Relaxed structures: Sb(0001) on TiO2(100) (rutile structure)

The metal film is strained to fit the substrate, and the learned potential PET-MAD placed it. DFT then relaxed the substrate's upper half and the film's two nearest planes, with the rest of the film rigid.

The strained film alone (42 Sb atoms), relaxed in r2SCAN+rVV10:
42
Lattice="-4.5833 5.9037 0 -9.1667 -11.8073 0 0 0 32.1249" pbc="T T F"
Sb -11.335 -7.98 17.245
Sb -8.013 -5.431 17.227
Sb -11.968 -3.741 17.215
Sb -4.73 -2.898 17.335
Sb -8.656 -1.191 17.293
Sb -1.512 -0.379 17.296
Sb -5.427 1.304 17.354
Sb -9.786 -9.899 18.799
Sb -6.519 -7.389 18.786
Sb -10.445 -5.694 18.757
Sb -7.175 -3.18 18.826
Sb -3.895 -0.631 18.902
Sb -7.835 1.049 18.907
Sb -4.553 3.599 18.854
Sb -8.974 -7.58 21.278
Sb -12.903 -5.893 21.278
Sb -5.701 -5.05 21.278
Sb -9.629 -3.363 21.278
Sb -2.427 -2.52 21.278
Sb -6.356 -0.833 21.278
Sb -3.082 1.697 21.278
Sb -7.447 -9.548 22.788
Sb -11.375 -7.861 22.788
Sb -8.101 -5.331 22.788
Sb -4.828 -2.801 22.788
Sb -8.756 -1.114 22.788
Sb -1.554 -0.271 22.788
Sb -5.482 1.416 22.788
Sb -9.848 -9.829 25.06
Sb -6.574 -7.299 25.06
Sb -10.502 -5.612 25.06
Sb -7.228 -3.082 25.06
Sb -3.955 -0.552 25.06
Sb -7.883 1.135 25.06
Sb -4.609 3.665 25.06
Sb -8.974 -7.58 26.57
Sb -12.903 -5.893 26.57
Sb -5.701 -5.05 26.57
Sb -9.629 -3.363 26.57
Sb -2.427 -2.52 26.57
Sb -6.356 -0.833 26.57
Sb -3.082 1.697 26.57

The substrate's slab alone (64 O and 32 Ti atoms), relaxed in r2SCAN+rVV10:
96
Lattice="-4.5833 5.9037 0 -9.1667 -11.8073 0 0 0 32.1249" pbc="T T F"
O -7.551 -8.855 5.5
O -12.134 -5.904 5.5
O -7.551 -5.904 5.5
O -7.551 -2.952 5.5
O -2.967 -2.952 5.5
O -7.551 0 5.5
O -2.967 0 5.5
O -2.967 2.952 5.5
Ti -11.637 -7.379 6.474
Ti -7.053 -7.379 6.474
Ti -11.637 -4.427 6.474
Ti -7.053 -4.427 6.474
Ti -7.053 -1.475 6.474
Ti -2.47 -1.475 6.474
Ti -7.053 1.476 6.474
Ti -2.47 1.476 6.474
O -10.447 -8.856 7.274
O -10.447 -5.904 7.274
O -5.864 -5.904 7.274
O -10.447 -2.952 7.274
O -5.864 -2.952 7.274
O -5.864 -0.001 7.274
O -1.281 -0.001 7.274
O -5.864 2.951 7.274
O -8.244 -10.331 7.854
O -8.244 -7.38 7.854
O -8.244 -4.428 7.854
O -3.66 -4.428 7.854
O -8.244 -1.476 7.854
O -3.66 -1.476 7.854
O -3.66 1.476 7.854
O -3.66 4.428 7.854
Ti -9.301 -8.855 8.718
Ti -9.301 -5.903 8.718
Ti -4.717 -5.903 8.718
Ti -9.301 -2.951 8.718
Ti -4.718 -2.951 8.718
Ti -4.718 0.001 8.718
Ti -0.134 0.001 8.718
Ti -4.718 2.953 8.718
O -10.064 -10.331 9.639
O -10.064 -7.38 9.639
O -10.064 -4.428 9.639
O -5.48 -4.428 9.639
O -10.064 -1.476 9.639
O -5.48 -1.476 9.639
O -5.48 1.476 9.639
O -5.48 4.428 9.639
O -7.781 -8.856 10.172
O -12.365 -5.904 10.172
O -7.781 -5.904 10.172
O -7.781 -2.952 10.172
O -3.198 -2.952 10.172
O -7.781 0 10.172
O -3.198 0 10.172
O -3.198 2.952 10.172
Ti -11.587 -7.38 11.079
Ti -7.004 -7.38 11.079
Ti -11.587 -4.428 11.079
Ti -7.004 -4.428 11.079
Ti -7.004 -1.476 11.079
Ti -2.421 -1.476 11.079
Ti -7.004 1.476 11.079
Ti -2.421 1.476 11.079
O -10.52 -8.855 11.932
O -10.52 -5.904 11.932
O -5.937 -5.904 11.932
O -10.52 -2.952 11.932
O -5.937 -2.952 11.932
O -5.937 0 11.932
O -1.354 0 11.932
O -5.937 2.952 11.932
O -8.14 -10.331 12.531
O -8.14 -7.38 12.531
O -8.14 -4.428 12.531
O -3.557 -4.428 12.531
O -8.14 -1.476 12.531
O -3.557 -1.476 12.531
O -3.557 1.476 12.531
O -3.557 4.428 12.531
Ti -9.337 -8.856 13.32
Ti -9.337 -5.904 13.32
Ti -4.754 -5.904 13.32
Ti -9.337 -2.952 13.32
Ti -4.754 -2.952 13.32
Ti -4.754 0 13.32
Ti -0.171 0 13.32
Ti -4.754 2.952 13.32
O -9.841 -10.331 14.29
O -9.841 -7.38 14.29
O -9.841 -4.428 14.29
O -5.258 -4.428 14.29
O -9.841 -1.476 14.29
O -5.258 -1.476 14.29
O -5.258 1.476 14.29
O -5.257 4.428 14.29

The strained film alone (42 Sb atoms), relaxed in r2SCAN+rVV10:
42
Lattice="-4.5833 5.9037 0 -9.1667 -11.8073 0 0 0 32.1249" pbc="T T F"
Sb -11.293 -8.024 16.374
Sb -8.019 -5.493 16.374
Sb -11.948 -3.807 16.374
Sb -4.745 -2.963 16.374
Sb -8.674 -1.276 16.374
Sb -1.472 -0.433 16.374
Sb -5.4 1.254 16.374
Sb -9.78 -9.971 17.922
Sb -6.506 -7.441 17.922
Sb -10.434 -5.754 17.922
Sb -7.161 -3.224 17.922
Sb -3.887 -0.694 17.922
Sb -7.815 0.993 17.922
Sb -4.542 3.523 17.922
Sb -8.957 -7.644 20.344
Sb -12.885 -5.957 20.344
Sb -5.683 -5.114 20.344
Sb -9.611 -3.427 20.344
Sb -2.409 -2.584 20.344
Sb -6.338 -0.897 20.344
Sb -3.064 1.633 20.344
Sb -11.357 -7.925 21.855
Sb -8.084 -5.395 21.855
Sb -12.012 -3.708 21.855
Sb -4.81 -2.865 21.855
Sb -8.738 -1.178 21.855
Sb -1.536 -0.335 21.855
Sb -5.465 1.352 21.855
Sb -9.83 -9.893 24.126
Sb -6.556 -7.363 24.126
Sb -10.484 -5.676 24.126
Sb -7.211 -3.146 24.126
Sb -3.937 -0.616 24.126
Sb -7.865 1.071 24.126
Sb -4.592 3.601 24.126
Sb -8.957 -7.644 25.636
Sb -12.885 -5.957 25.636
Sb -5.683 -5.114 25.636
Sb -9.611 -3.427 25.636
Sb -2.409 -2.584 25.636
Sb -6.338 -0.897 25.636
Sb -3.064 1.633 25.636
